Relaxed structures from a DFT study of interstitial C near the interface of SiO2 on the polar faces of 4H-SiC

They can include metastable forms and reference structures, such as a clean host or a free molecule. Learned potentials proposed many of the starting structures, and made any amorphous part.

A periodic cell (C92H8O63Si120, charge +1, net moment 1 μB), relaxed in r2SCAN:
283
Lattice="11.0972 0 0 -0.4268 11.089 0 -0.8096 0.6209 25.9901" pbc="T T T"
C 4.074 4.637 0.49
C 4.939 1.637 0.627
C 3.184 7.626 0.609
C 10.863 0.108 0.739
C 7.973 1.039 0.71
C 1.896 2.382 0.736
C 0.983 5.302 0.708
C 6.172 6.865 0.678
C 8.291 9.024 0.682
C 2.328 10.559 0.734
C 10.025 3.051 0.762
C 7.045 3.892 0.751
C 9.196 6.069 0.793
C 0.195 8.289 0.783
C 5.315 9.816 0.762
Si 2.766 5.856 1.147
Si 3.635 2.9 1.209
Si 7.047 10.319 1.241
Si 6.608 2.175 1.314
Si 5.752 5.133 1.268
Si 7.866 7.321 1.331
Si 4.891 8.085 1.309
Si 1.907 8.818 1.318
Si 4.043 11.042 1.333
Si 1.47 0.66 1.351
Si 0.616 3.579 1.356
Si 8.751 4.321 1.359
Si -0.213 6.586 1.414
Si 9.996 9.498 1.355
Si 9.648 1.361 1.464
C 3.631 2.901 3.139
C 2.763 5.847 3.107
C 1.482 0.667 3.236
C 6.612 2.154 3.206
C 0.631 3.61 3.239
C 8.752 4.365 3.233
C 5.743 5.117 3.172
C 7.888 7.321 3.219
C 4.892 8.072 3.197
C 1.916 8.806 3.213
C 10.014 9.521 3.242
C 7.05 10.31 3.167
C 4.047 11.035 3.216
C 9.622 1.384 3.301
C -0.207 6.575 3.272
Si 6.187 0.427 3.82
Si 3.196 1.179 3.822
Si 8.328 2.638 3.839
Si 5.323 3.392 3.803
Si 2.351 4.131 3.79
Si 7.451 5.596 3.831
Si 4.461 6.343 3.802
Si 1.51 7.074 3.832
Si 6.604 8.572 3.815
Si 3.619 9.303 3.834
Si 0.228 1.896 3.893
Si 10.461 4.847 3.865
Si 9.594 7.805 3.87
Si 0.632 10.027 3.859
Si 8.739 10.751 3.873
C 6.187 0.42 5.716
C 3.197 1.173 5.73
C 8.345 2.644 5.711
C 5.33 3.386 5.706
C 2.352 4.135 5.707
C 7.454 5.598 5.732
C 4.466 6.346 5.717
C 1.507 7.076 5.738
C 6.6 8.568 5.724
C 3.617 9.297 5.733
C 0.224 1.899 5.776
C 10.463 4.856 5.751
C 9.596 7.809 5.76
C 0.634 10.032 5.764
C 8.736 10.758 5.764
Si 6.643 2.155 6.274
Si 3.618 2.903 6.328
Si 8.751 4.369 6.342
Si 5.739 5.113 6.34
Si 7.875 7.33 6.349
Si 4.048 11.016 6.33
Si 1.499 0.67 6.386
Si 9.603 1.4 6.357
Si 0.655 3.632 6.362
Si 2.775 5.847 6.37
Si -0.202 6.583 6.357
Si 4.895 8.069 6.359
Si 1.919 8.799 6.376
Si 10.021 9.534 6.385
Si 7.024 10.281 6.374
C 6.679 2.16 8.124
C 9.605 1.397 8.24
C 3.624 2.889 8.236
C 8.758 4.371 8.229
C 5.73 5.114 8.241
C -0.2 6.588 8.242
C 7.865 7.337 8.234
C 4.044 11.019 8.236
C 1.496 0.672 8.294
C 0.664 3.631 8.252
C 2.771 5.837 8.284
C 4.89 8.074 8.27
C 1.919 8.801 8.279
C 10.017 9.539 8.28
C 7.016 10.287 8.284
Si 4.985 1.677 8.638
Si 10.055 3.114 8.836
Si 7.022 3.875 8.792
Si 9.174 6.126 8.817
Si 7.903 0.926 8.873
Si 1.927 2.402 8.916
Si 4.04 4.592 8.92
Si 1.06 5.35 8.908
Si 6.165 6.836 8.885
Si 3.193 7.564 8.918
Si 0.203 8.305 8.897
Si 8.297 9.051 8.899
Si 5.305 9.801 8.923
Si 2.346 10.527 8.909
Si -0.65 11.267 8.901
C 5.278 1.755 10.408
C 10.038 3.102 10.707
C 7.015 3.891 10.66
C 9.16 6.136 10.675
C 7.926 0.916 10.809
C 1.851 2.411 10.847
C 1.039 5.346 10.83
C 6.151 6.824 10.792
C 3.181 7.56 10.838
C 0.17 8.289 10.797
C 8.274 9.049 10.802
C 2.28 10.487 10.818
C -0.667 11.266 10.802
C 4.018 4.578 10.86
C 5.277 9.799 10.858
Si 8.751 4.384 11.105
Si 1.45 0.665 11.437
C 4.399 1.515 11.354
Si 6.8 2.231 11.449
Si 5.757 5.086 11.404
Si -0.271 6.564 11.414
Si 7.867 7.302 11.398
Si 1.858 8.761 11.445
Si 9.995 9.54 11.408
Si 9.617 1.424 11.459
Si 0.56 3.639 11.474
Si 2.743 5.847 11.484
Si 4.889 8.042 11.49
Si 7.006 10.286 11.456
Si 3.393 3.016 11.711
Si 3.904 10.79 11.675
C 8.714 4.335 12.832
C 1.462 0.673 13.296
C 5.793 5.071 13.283
C -0.312 6.528 13.32
C 7.879 7.266 13.297
C 1.851 8.781 13.327
C 9.995 9.555 13.279
C 7.002 10.275 13.343
C 9.566 1.448 13.442
C 6.574 2.164 13.356
C 0.531 3.626 13.435
C 2.75 5.854 13.397
C 4.896 8.036 13.439
C 3.978 10.904 13.548
C 3.509 2.956 13.621
Si 7.611 5.435 13.813
Si 8.338 2.877 13.9
Si 10.164 4.791 13.876
Si 1.386 7.066 13.94
Si 9.571 7.813 13.871
Si 0.592 10.036 13.92
Si 6.152 0.405 13.998
Si 0.203 1.871 14.025
Si 5.324 3.419 14.002
Si 4.528 6.283 13.956
Si 6.642 8.516 13.989
Si 8.711 10.771 13.951
Si 3.127 1.131 14.053
Si 2.176 4.222 14.141
Si 3.522 9.157 14.126
C 8.682 4.4 15.162
H 1.231 7.139 15.388
O 9.513 7.947 15.5
O 6.074 0.486 15.605
O 5.546 3.616 15.623
O 4.76 6.134 15.58
O 6.968 8.566 15.618
O 0.632 10.206 15.565
O 8.715 10.52 15.581
O 2.919 1.007 15.673
O 0.404 1.657 15.681
O 1.853 4.527 15.728
O 3.274 8.869 15.718
H 8.654 4.433 16.249
Si 8.467 9.011 16.163
Si 1.483 0.531 16.28
Si 5.155 4.889 16.558
H 10.395 1.81 17.132
Si 6.215 0.758 17.183
Si 2.345 5.114 17.169
O 2.409 6.725 17.187
Si 3.048 8.214 17.199
O 7.443 1.79 17.345
O 3.826 4.505 17.391
O 6.225 5.282 17.691
O 8.739 8.966 17.727
O 4.875 1.463 17.774
O 4.524 8.158 17.833
O 6.053 10.397 17.869
O 1.182 11.495 17.873
O 10.01 1.551 17.98
O 2.067 9.101 18.125
Si 8.597 2.168 18.415
O 1.467 4.551 18.396
O 8.704 3.792 18.528
O 8.937 6.494 18.722
Si 5.561 9.065 18.666
Si 8.377 7.998 18.97
Si 1.453 10.325 18.994
O 6.765 8.069 19.067
Si 4.541 2.21 19.181
O 2.974 2.575 19.316
Si 5.863 5.042 19.297
O 5.462 3.488 19.446
Si 8.693 5.088 19.506
Si 1.865 3.669 19.713
O 0.033 10.02 19.677
O 8.147 1.458 19.796
H 4.809 5.935 19.768
O 4.831 9.557 20.002
O 7.217 5.237 20.16
O 2.484 10.675 20.213
O 4.964 1.156 20.319
O 0.512 2.967 20.258
O 9.019 8.605 20.307
O 9.801 4.875 20.653
Si 4.041 10.763 20.706
O 2.43 4.628 20.919
Si 10.068 9.705 20.851
Si 8.652 1.179 21.301
Si -0.536 3.61 21.331
O 9.244 11.007 21.341
O 1.056 6.708 21.75
O 9.482 2.5 21.755
O -0.237 9.04 22.094
O 7.333 0.931 22.22
Si 1.641 5.257 22.195
O 4.508 10.658 22.252
O 0.389 4.241 22.526
Si 0.198 7.645 22.756
Si 5.616 11.519 23.081
O 9.968 6.801 23.188
O 2.525 5.534 23.522
O 5.225 1.575 23.838
O 1.145 7.921 24.046
O 8.836 4.466 24.084
O 4.1 3.706 24.201
O 2.62 1.587 24.348
O 9.788 2.037 24.305
O 5.092 5.989 24.296
O 3.947 8.18 24.251
O 6.691 8.246 24.255
O 2.402 10.117 24.315
O 8.715 10.379 24.311
O 6.163 10.651 24.317
O 0.008 11.228 24.31
Si 9.598 5.881 24.455
Si 3.687 5.183 24.596
Si 4.07 2.212 24.735
Si 2.453 8.562 24.748
Si 5.334 7.514 24.797
Si 7.329 9.667 24.819
Si 1.507 11.317 24.879
Si 9.644 11.624 24.864
Si 8.812 3.124 25.023
O 7.463 2.138 25.303
O -0.086 5.665 25.27
O 8.562 6.777 25.337
H 1.004 3.014 25.63
H 6.267 4.504 25.646
H -0.635 8.863 25.678
H 4.471 10.444 25.66

A periodic cell (C92H8O63Si120, charge +1, net moment 1 μB), relaxed in r2SCAN:
283
Lattice="11.0972 0 0 -0.4268 11.089 0 -0.8096 0.6209 25.9901" pbc="T T T"
C 4.069 4.61 0.5
C 4.934 1.612 0.629
C 3.178 7.598 0.607
C 10.856 0.084 0.739
C 7.967 1.013 0.713
C 1.892 2.357 0.739
C 0.977 5.277 0.707
C 6.165 6.836 0.679
C 8.281 8.999 0.679
C 2.322 10.533 0.734
C 10.019 3.025 0.765
C 7.039 3.864 0.757
C 9.188 6.04 0.797
C 0.187 8.261 0.78
C 5.309 9.789 0.76
Si 2.76 5.828 1.149
Si 3.631 2.873 1.215
Si 7.04 10.293 1.243
Si 6.602 2.148 1.32
Si 5.747 5.105 1.275
Si 7.859 7.294 1.331
Si 4.884 8.057 1.307
Si 1.899 8.79 1.315
Si 4.038 11.016 1.334
Si 1.464 0.634 1.352
Si 0.611 3.554 1.359
Si 8.744 4.291 1.368
Si -0.22 6.559 1.414
Si 9.987 9.472 1.35
Si 9.639 1.337 1.469
C 3.626 2.872 3.145
C 2.756 5.816 3.108
C 1.473 0.64 3.237
C 6.602 2.123 3.212
C 0.625 3.583 3.243
C 8.742 4.33 3.245
C 5.737 5.085 3.178
C 7.881 7.29 3.219
C 4.886 8.041 3.194
C 1.908 8.774 3.207
C 10.004 9.492 3.237
C 7.041 10.282 3.169
C 4.04 11.006 3.216
C 9.609 1.359 3.308
C -0.217 6.544 3.272
Si 6.178 0.399 3.828
Si 3.19 1.15 3.825
Si 5.319 3.36 3.814
Si 2.346 4.099 3.796
Si 7.444 5.566 3.838
Si 4.455 6.311 3.801
Si 1.502 7.042 3.828
Si 6.597 8.543 3.813
Si 3.611 9.272 3.83
Si 0.216 1.868 3.894
Si 8.308 2.605 3.862
Si 10.45 4.816 3.87
Si 9.587 7.776 3.867
Si 0.624 9.996 3.85
Si 8.732 10.723 3.873
C 6.176 0.387 5.725
C 3.191 1.144 5.733
C 8.31 2.605 5.747
C 5.325 3.354 5.719
C 2.35 4.099 5.715
C 7.448 5.566 5.741
C 4.46 6.311 5.714
C 1.498 7.039 5.732
C 6.595 8.537 5.72
C 3.609 9.26 5.723
C 0.626 9.997 5.75
C 0.208 1.87 5.776
C 10.448 4.821 5.757
C 9.59 7.779 5.757
C 8.731 10.729 5.762
Si 6.601 2.11 6.337
Si 3.626 2.87 6.347
Si 5.732 5.081 6.348
Si 7.87 7.3 6.348
Si 4.889 8.035 6.346
Si 4.039 10.978 6.334
Si 1.488 0.635 6.366
Si 9.587 1.369 6.366
Si 0.647 3.603 6.356
Si 8.735 4.331 6.361
Si 2.77 5.815 6.366
Si -0.212 6.55 6.355
Si 1.911 8.764 6.36
Si 10.016 9.504 6.377
Si 7.021 10.251 6.371
C 6.601 2.101 8.221
C 0.659 3.606 8.25
C -0.209 6.554 8.24
C 7.867 7.308 8.232
C 4.032 10.956 8.217
C 1.484 0.635 8.263
C 9.586 1.37 8.251
C 3.638 2.857 8.256
C 8.739 4.327 8.254
C 5.725 5.084 8.251
C 2.768 5.813 8.283
C 4.891 8.03 8.252
C 1.905 8.762 8.257
C 10.016 9.511 8.269
C 7.02 10.257 8.271
Si 4.905 1.573 8.812
Si 1.935 2.366 8.841
Si 10.059 3.081 8.846
Si 6.992 3.831 8.829
Si 9.166 6.092 8.821
Si 7.879 0.896 8.897
Si 4.034 4.577 8.926
Si 1.061 5.328 8.901
Si 6.17 6.808 8.882
Si 3.191 7.548 8.902
Si 0.197 8.276 8.888
Si 8.3 9.026 8.891
Si 5.315 9.749 8.894
Si 2.333 10.483 8.879
Si -0.66 11.241 8.892
C 4.859 1.488 10.686
C 10.121 3.073 10.726
C 6.973 3.833 10.69
C 9.161 6.104 10.675
C 7.857 0.926 10.821
C 2.087 2.275 10.75
C 1.065 5.346 10.827
C 6.181 6.827 10.788
C 3.188 7.606 10.819
C 0.184 8.277 10.788
C 8.296 9.041 10.792
C 5.325 9.737 10.808
C 2.313 10.476 10.775
C -0.676 11.257 10.792
C 4.038 4.746 10.88
Si 8.75 4.337 11.104
C 3.559 1.998 11.178
Si 1.467 0.603 11.411
Si 6.549 2.151 11.43
Si 5.81 5.12 11.424
Si -0.27 6.555 11.408
Si 7.889 7.301 11.391
Si 1.875 8.795 11.417
Si 10.006 9.529 11.397
Si 7.016 10.273 11.437
Si 9.584 1.414 11.458
Si 0.669 3.639 11.503
Si 2.732 5.95 11.482
Si 4.91 8.048 11.466
Si 4.015 10.908 11.451
Si 3.495 3.457 12.044
C 8.729 4.345 12.829
C 1.468 0.706 13.264
C 5.809 5.106 13.311
C -0.297 6.546 13.316
C 7.893 7.285 13.29
C 1.862 8.826 13.295
C 10.005 9.57 13.269
C 7.007 10.294 13.329
C 9.568 1.461 13.437
C 6.561 2.198 13.39
C 0.561 3.647 13.45
C 2.753 5.899 13.413
C 4.907 8.078 13.411
C 4.008 11.012 13.379
C 3.523 3.074 13.84
Si 7.64 5.458 13.816
Si 8.338 2.889 13.883
Si 10.175 4.807 13.869
Si 1.389 7.126 13.933
Si 9.583 7.832 13.866
Si 0.599 10.066 13.9
Si 8.714 10.785 13.942
Si 6.15 0.438 13.972
Si 3.148 1.17 13.987
Si 0.209 1.886 14.009
Si 4.542 6.339 13.962
Si 6.652 8.543 13.973
Si 3.541 9.245 14.039
Si 5.392 3.472 14.11
Si 2.143 4.305 14.246
C 8.707 4.417 15.157
H 1.232 7.227 15.379
O 9.521 7.961 15.494
O 0.626 10.227 15.545
O 6.03 0.462 15.586
O 2.951 0.966 15.611
O 4.771 6.207 15.585
O 6.973 8.577 15.604
O 8.717 10.531 15.572
O 0.439 1.687 15.659
O 5.653 3.714 15.711
O 3.313 8.977 15.652
O 1.732 4.654 15.791
Si 1.509 0.549 16.247
H 8.683 4.456 16.243
Si 8.468 9.022 16.153
Si 5.161 4.99 16.596
H 10.406 1.851 17.127
Si 3.086 8.315 17.136
Si 6.213 0.775 17.154
Si 2.327 5.225 17.201
O 2.429 6.83 17.162
O 7.448 1.802 17.304
O 3.798 4.57 17.349
O 8.73 8.972 17.718
O 1.608 0.461 17.847
O 4.878 1.487 17.753
O 6.183 5.419 17.755
O 4.559 8.221 17.771
O 6.084 10.437 17.871
O 10.01 1.597 17.97
O 2.12 9.197 18.08
Si 8.582 2.185 18.395
O 8.656 3.809 18.53
O 1.49 4.678 18.461
O 8.909 6.5 18.718
Si 5.57 9.109 18.652
Si 8.368 8.011 18.966
Si 1.462 10.383 18.969
O 6.759 8.111 19.092
Si 4.542 2.247 19.154
O 2.977 2.629 19.273
Si 5.846 5.094 19.348
O 5.461 3.53 19.404
Si 8.672 5.1 19.514
Si 1.882 3.717 19.724
O 0.049 10.032 19.651
O 8.141 1.46 19.773
H 4.785 5.951 19.869
O 4.798 9.598 19.965
O 0.524 3.001 20.239
O 7.21 5.26 20.2
O 2.471 10.741 20.202
O 4.96 1.203 20.304
O 9.04 8.607 20.292
O 9.796 4.882 20.645
Si 4.032 10.809 20.686
Si 10.086 9.711 20.829
O 2.457 4.619 20.966
Si 8.655 1.179 21.278
Si -0.535 3.618 21.317
O 9.254 11.011 21.314
O 9.488 2.499 21.729
O 1.053 6.697 21.757
O -0.228 9.035 22.075
O 7.341 0.93 22.207
Si 1.638 5.252 22.22
O 4.505 10.685 22.227
O 0.379 4.238 22.526
Si 0.188 7.641 22.753
Si 5.622 11.52 23.071
O 9.958 6.796 23.192
O 2.505 5.532 23.555
O 5.235 1.571 23.843
O 1.13 7.917 24.046
O 8.837 4.443 24.083
O 4.075 3.684 24.199
O 3.941 8.154 24.249
O 2.621 1.559 24.346
O 9.782 2.013 24.299
O 5.085 5.96 24.301
O 6.681 8.222 24.255
O 2.405 10.095 24.318
O 8.71 10.355 24.31
O 6.161 10.629 24.294
O 0.004 11.205 24.311
Si 9.591 5.863 24.453
Si 3.678 5.161 24.61
Si 4.067 2.192 24.736
Si 2.448 8.539 24.747
Si 5.327 7.487 24.799
Si 7.32 9.645 24.813
Si 1.504 11.292 24.88
Si 9.638 11.602 24.863
Si 8.809 3.101 25.024
O 7.462 2.111 25.306
O -0.093 5.646 25.268
O 8.548 6.744 25.34
H 1.002 2.991 25.633
H 6.262 4.479 25.652
H -0.644 8.831 25.675
H 4.467 10.419 25.658

A periodic cell (C92H8O63Si120, charge +1, net moment 1 μB), relaxed in r2SCAN:
283
Lattice="11.0972 0 0 -0.4268 11.089 0 -0.8096 0.6209 25.9901" pbc="T T T"
C 4.057 4.613 0.498
C 4.922 1.615 0.633
C 3.171 7.598 0.604
C 10.842 0.089 0.74
C 7.95 1.021 0.713
C 1.879 2.361 0.741
C 0.967 5.283 0.707
C 6.152 6.841 0.684
C 8.264 9.003 0.678
C 2.311 10.537 0.736
C 10.006 3.031 0.765
C 7.026 3.87 0.766
C 9.178 6.046 0.8
C 0.177 8.264 0.777
C 5.295 9.793 0.766
Si 3.619 2.878 1.216
Si 2.75 5.831 1.151
Si 7.025 10.299 1.244
Si 1.451 0.638 1.348
Si 6.586 2.155 1.328
Si 5.732 5.109 1.28
Si 7.845 7.299 1.332
Si 4.872 8.061 1.313
Si 1.896 8.788 1.304
Si 9.968 9.473 1.337
Si 4.026 11.021 1.339
Si 0.599 3.562 1.353
Si 8.732 4.297 1.372
Si -0.23 6.563 1.416
Si 9.621 1.343 1.463
C 2.747 5.819 3.117
C 1.456 0.641 3.243
C 6.582 2.133 3.221
C 3.61 2.876 3.154
C 0.614 3.597 3.237
C 5.721 5.089 3.188
C 7.865 7.295 3.22
C 4.873 8.049 3.204
C 1.91 8.769 3.191
C 9.977 9.49 3.217
C 7.025 10.291 3.174
C 4.03 11.014 3.226
C 9.582 1.368 3.302
C 8.731 4.338 3.251
C -0.225 6.55 3.276
Si 6.167 0.411 3.844
Si 3.185 1.156 3.828
Si 5.299 3.367 3.832
Si 2.334 4.104 3.807
Si 7.43 5.572 3.842
Si 4.444 6.32 3.813
Si 1.495 7.047 3.834
Si 6.585 8.551 3.821
Si 3.603 9.284 3.842
Si 0.602 9.962 3.794
Si 0.184 1.891 3.861
Si 8.283 2.618 3.869
Si 10.44 4.824 3.881
Si 9.57 7.776 3.864
Si 8.717 10.729 3.869
C 6.166 0.405 5.745
C 0.16 1.898 5.74
C 5.291 3.36 5.743
C 2.336 4.106 5.733
C 7.435 5.574 5.739
C 4.451 6.326 5.726
C 1.495 7.053 5.743
C 6.587 8.55 5.729
C 3.608 9.286 5.748
C 0.593 9.927 5.665
C 3.16 1.138 5.761
C 8.276 2.625 5.755
C 10.446 4.827 5.773
C 9.57 7.774 5.753
C 8.72 10.74 5.761
Si 1.408 0.576 6.119
Si 9.541 1.391 6.364
Si 6.57 2.129 6.374
Si 3.591 2.877 6.393
Si 0.645 3.606 6.384
Si 8.725 4.349 6.371
Si 5.725 5.094 6.358
Si 2.763 5.828 6.38
Si -0.216 6.563 6.366
Si 7.855 7.304 6.355
Si 4.886 8.05 6.367
Si 1.913 8.779 6.366
Si 9.989 9.492 6.363
Si 7.013 10.262 6.387
Si 4.044 11.001 6.384
C 0.986 0.509 7.896
C 9.474 1.432 8.249
C 5.745 5.119 8.248
C -0.202 6.594 8.25
C 7.861 7.317 8.237
C 6.562 2.145 8.264
C 3.65 2.927 8.307
C 0.657 3.611 8.285
C 8.742 4.362 8.255
C 2.764 5.844 8.289
C 4.899 8.058 8.271
C 1.925 8.827 8.279
C 9.981 9.49 8.265
C 7.045 10.272 8.287
C 4.15 11.008 8.287
C 1.979 0.831 8.695
Si 9.171 6.118 8.838
Si 7.819 0.933 8.929
Si 10.034 3.113 8.878
Si 7.004 3.866 8.854
Si 4.07 4.645 8.94
Si 1.052 5.364 8.929
Si 6.174 6.828 8.902
Si 3.202 7.562 8.927
Si 0.211 8.317 8.917
Si 8.285 9.014 8.912
Si 5.374 9.763 8.934
Si 10.174 11.232 8.909
Si 4.899 1.666 8.967
Si 2.568 10.432 9.016
Si 2.005 2.607 9.115
C 10.064 3.11 10.739
C 6.996 3.86 10.707
C 9.173 6.132 10.689
C 7.878 0.934 10.841
C 1.058 5.366 10.843
C 6.18 6.841 10.801
C 3.205 7.577 10.837
C 0.209 8.315 10.806
C 8.31 9.054 10.807
C 5.332 9.789 10.842
C -0.665 11.296 10.774
C 4.885 1.665 10.9
C 4.058 4.631 10.851
C 2.372 10.513 10.868
C 1.931 2.493 10.961
Si 8.741 4.37 11.133
Si 1.491 0.703 11.411
Si 5.79 5.109 11.423
Si -0.252 6.582 11.424
Si 7.894 7.31 11.414
Si 10.026 9.556 11.414
Si 9.588 1.446 11.479
Si 6.616 2.18 11.485
Si 0.596 3.669 11.534
Si 2.776 5.858 11.488
Si 4.917 8.068 11.491
Si 1.91 8.792 11.466
Si 7.037 10.288 11.467
Si 4.061 11.009 11.532
Si 3.638 2.938 11.582
C 8.751 4.357 12.857
C 1.485 0.69 13.274
C 5.828 5.094 13.302
C -0.278 6.553 13.324
C 7.911 7.287 13.307
C 1.887 8.803 13.33
C 10.027 9.579 13.279
C 6.633 2.191 13.417
C 2.792 5.872 13.392
C 4.93 8.066 13.431
C 7.034 10.293 13.351
C 4.038 10.992 13.438
C 9.594 1.467 13.45
C 3.607 2.939 13.522
C 0.565 3.652 13.465
Si 7.645 5.456 13.833
Si 8.367 2.897 13.916
Si 10.197 4.817 13.901
Si 1.427 7.083 13.938
Si 9.605 7.835 13.874
Si 0.627 10.06 13.911
Si 6.186 0.441 14.002
Si 3.175 1.158 13.994
Si 0.235 1.888 14.021
Si 5.37 3.43 14.018
Si 4.566 6.311 13.96
Si 6.673 8.541 13.993
Si 8.74 10.793 13.958
Si 2.257 4.212 14.092
Si 3.568 9.225 14.07
C 8.722 4.429 15.185
H 1.26 7.149 15.384
O 9.55 7.972 15.502
O 6.069 0.438 15.612
O 2.962 1.028 15.62
O 5.546 3.648 15.642
O 4.803 6.178 15.587
O 6.999 8.58 15.623
O 0.672 10.226 15.554
O 8.745 10.537 15.587
O 0.44 1.671 15.676
O 2 4.496 15.7
O 3.333 8.949 15.679
Si 8.496 9.027 16.165
Si 1.535 0.554 16.254
H 8.696 4.469 16.271
Si 5.2 4.936 16.569
H 10.416 1.783 17.133
Si 2.406 5.144 17.142
O 2.446 6.76 17.127
Si 3.087 8.254 17.146
Si 6.235 0.754 17.177
O 7.461 1.793 17.323
O 3.889 4.581 17.443
O 6.284 5.311 17.698
O 8.762 8.972 17.729
O 4.896 1.461 17.771
O 4.554 8.183 17.803
O 1.652 0.428 17.851
O 6.096 10.41 17.889
O 10.022 1.536 17.98
O 2.098 9.121 18.087
Si 8.61 2.163 18.402
O 1.503 4.584 18.359
O 8.727 3.785 18.527
O 8.957 6.49 18.71
Si 5.586 9.072 18.659
Si 8.396 7.993 18.962
Si 1.478 10.336 18.965
O 6.784 8.07 19.068
Si 4.568 2.223 19.171
O 3.004 2.604 19.295
Si 5.896 5.05 19.296
O 5.503 3.491 19.433
Si 8.715 5.086 19.498
Si 1.889 3.698 19.678
O 0.06 10.023 19.659
O 8.149 1.457 19.785
H 4.844 5.939 19.777
O 4.845 9.559 19.992
O 0.537 2.986 20.218
O 7.247 5.237 20.168
O 2.5 10.682 20.193
O 4.975 1.168 20.317
O 9.048 8.593 20.298
O 9.825 4.876 20.646
Si 4.055 10.77 20.688
Si 10.09 9.703 20.83
O 2.442 4.648 20.899
Si 8.664 1.174 21.285
Si -0.512 3.603 21.304
O 9.255 10.999 21.322
O 9.512 2.487 21.732
O 1.047 6.701 21.748
O -0.227 9.037 22.086
O 7.35 0.931 22.221
Si 1.647 5.253 22.183
O 4.514 10.661 22.238
O 0.408 4.222 22.511
Si 0.186 7.638 22.749
Si 5.622 11.518 23.069
O 9.954 6.796 23.191
O 2.523 5.528 23.517
O 5.224 1.566 23.838
O 1.128 7.904 24.047
O 8.825 4.449 24.084
O 4.079 3.685 24.208
O 3.936 8.157 24.248
O 2.614 1.562 24.35
O 9.761 2.016 24.302
O 5.083 5.963 24.308
O 6.674 8.225 24.259
O 2.391 10.095 24.32
O 8.704 10.354 24.317
O 6.154 10.639 24.306
O -0.006 11.216 24.314
Si 9.584 5.867 24.452
Si 3.673 5.164 24.598
Si 4.063 2.19 24.735
Si 2.441 8.537 24.743
Si 5.32 7.491 24.801
Si 7.309 9.649 24.814
Si 1.495 11.296 24.879
Si 9.626 11.607 24.861
Si 8.791 3.108 25.022
O 7.438 2.126 25.308
O -0.099 5.648 25.268
O 8.544 6.75 25.344
H 0.993 2.993 25.635
H 6.248 4.482 25.661
H -0.653 8.828 25.672
H 4.451 10.423 25.664
